Relaxed structures: P63mc GaN(10-10) on Pmc21 AlInN2(110) [wurtzite (10-10)]

2 cells of GaN(10-10) on 1 of AlInN2(110), with [0001] along [001]; the film is strained by +4.2% and +3.6% in the plane and −2.2% along its normal. The learned potential PET-MAD placed the film on the substrate, for up to three pairs of terminations. DFT then relaxed up to 6 Å on each side of the interface, with the rest of the substrate held and the rest of the film rigid, and the same atoms of each slab alone.

The interface (14 Al, 28 Ga, 14 In and 56 N atoms), relaxed in r2SCAN+rVV10:
112
Lattice="5.3682 0 0 0 6.6342 0 0 0 50.4" pbc="T T F"
N 4.524 0.825 6.829
N 4.824 4.432 6.843
In 2.784 4.369 6.868
Al 2.799 0.988 7.139
In 5.324 2.567 7.629
Al 5.327 6.021 7.639
N 1.851 6.121 7.568
N 2.12 2.564 7.803
In 2.69 5.978 9.629
N 4.867 6.08 9.563
N 4.568 2.471 9.688
Al 2.7 2.615 9.675
Al 5.367 1.007 10.542
N 1.886 1.12 10.462
N 2.163 4.17 10.633
In 5.346 4.237 10.562
In 2.688 0.996 12.437
N 4.87 1.065 12.398
Al 2.695 4.236 12.482
N 4.572 4.103 12.557
N 1.888 2.763 13.322
Al 0.011 2.63 13.398
In 0.004 5.87 13.442
N 2.185 5.801 13.482
In 2.688 2.626 15.293
N 4.87 2.695 15.254
Al 2.695 5.865 15.338
N 4.572 5.733 15.413
N 1.888 4.392 16.178
N 2.185 0.796 16.337
In 0.004 0.865 16.298
Al 0.011 4.26 16.254
In 2.688 4.255 18.149
N 4.87 4.324 18.11
Al 2.695 0.861 18.193
N 4.572 0.728 18.269
N 1.888 6.022 19.034
Al 0.011 5.889 19.11
N 2.185 2.426 19.193
In 0.004 2.495 19.154
Al 2.694 2.487 21.041
In 2.68 5.88 21.016
N 4.862 5.951 20.963
N 4.571 2.367 21.114
Al 0.007 0.89 21.947
N 1.887 1.02 21.89
N 2.177 4.037 22.049
In 5.367 4.125 22.01
N 4.857 0.974 23.782
In 2.679 0.922 23.868
Al 2.688 4.103 23.905
N 4.571 3.998 23.985
Al 5.351 2.506 24.818
N 2.159 5.689 24.793
In 5.363 5.795 24.818
N 1.892 2.657 24.852
N 4.66 2.473 26.614
Ga 2.641 2.521 26.651
Ga 2.663 5.785 26.683
N 4.631 5.809 26.818
N 1.966 0.839 27.489
N 1.96 4.147 27.545
Ga 5.328 0.851 27.562
Ga 5.327 4.121 27.561
Ga 2.643 0.835 29.342
N 4.647 0.844 29.39
Ga 2.643 4.147 29.369
N 4.646 4.133 29.39
N 1.962 2.485 30.209
Ga 5.328 2.489 30.245
N 1.962 5.813 30.205
Ga 5.323 5.807 30.228
Ga 2.639 2.489 32.044
Ga 2.639 5.806 32.044
N 4.645 2.491 32.064
N 4.645 5.808 32.064
N 1.961 0.831 32.902
Ga 5.323 0.831 32.922
N 1.961 4.148 32.902
Ga 5.323 4.149 32.922
Ga 2.639 0.83 34.738
Ga 2.639 4.147 34.738
N 4.645 0.832 34.759
N 4.645 4.149 34.759
N 1.961 2.49 35.596
Ga 5.323 2.49 35.617
N 1.961 5.807 35.596
Ga 5.323 5.807 35.617
Ga 2.639 2.489 37.433
Ga 2.639 5.806 37.433
N 4.645 2.491 37.453
N 4.645 5.808 37.453
N 1.961 0.831 38.291
Ga 5.323 0.831 38.311
N 1.961 4.148 38.291
Ga 5.323 4.149 38.311
Ga 2.619 0.832 40.138
Ga 2.619 4.149 40.138
N 4.637 0.831 40.157
N 4.637 4.148 40.157
N 1.961 2.49 40.971
Ga 5.341 2.49 40.955
N 1.961 5.808 40.971
Ga 5.341 5.808 40.955
Ga 2.599 2.489 42.898
N 4.606 2.491 42.87
Ga 2.599 5.806 42.898
N 4.606 5.808 42.87
Ga 0.099 0.832 43.39
Ga 0.099 4.15 43.39
N 1.916 0.831 43.582
N 1.916 4.148 43.582

The strained slab of P63mc GaN(10-10) alone (28 Ga and 28 N atoms), relaxed in r2SCAN+rVV10:
56
Lattice="5.3682 0 0 0 6.6342 0 0 0 30.24" pbc="T T F"
N 4.601 2.488 6.73
N 4.601 5.806 6.73
Ga 2.783 2.488 6.905
Ga 2.783 5.805 6.905
N 1.924 0.83 7.431
Ga 5.282 0.83 7.4
N 1.924 4.147 7.431
Ga 5.282 4.147 7.4
Ga 2.655 0.829 9.34
N 4.643 0.83 9.333
Ga 2.655 4.146 9.34
N 4.643 4.147 9.333
N 1.951 2.488 10.143
N 1.951 5.805 10.143
Ga 5.3 2.488 10.157
Ga 5.3 5.805 10.157
Ga 2.636 2.487 11.986
N 4.642 2.489 12.007
Ga 2.636 5.804 11.986
N 4.642 5.806 12.007
N 1.958 0.83 12.844
N 1.958 4.147 12.844
Ga 5.32 0.83 12.865
Ga 5.32 4.147 12.865
Ga 2.636 0.828 14.681
N 4.642 0.83 14.701
Ga 2.636 4.145 14.681
N 4.642 4.147 14.701
N 1.958 2.488 15.539
N 1.958 5.805 15.539
Ga 5.32 2.488 15.559
Ga 5.32 5.805 15.559
Ga 2.636 2.487 17.375
N 4.642 2.489 17.396
Ga 2.636 5.804 17.375
N 4.642 5.806 17.396
N 1.958 0.83 18.233
N 1.958 4.147 18.233
Ga 5.32 0.83 18.254
Ga 5.32 4.147 18.254
Ga 2.616 0.83 20.08
N 4.634 0.829 20.1
Ga 2.616 4.147 20.08
N 4.634 4.146 20.1
N 1.958 2.489 20.914
Ga 5.338 2.489 20.897
N 1.958 5.806 20.914
Ga 5.338 5.806 20.897
Ga 2.596 2.487 22.84
N 4.604 2.489 22.813
Ga 2.596 5.804 22.84
N 4.604 5.806 22.813
Ga 0.096 0.831 23.333
Ga 0.096 4.148 23.333
N 1.913 0.829 23.524
N 1.913 4.146 23.524
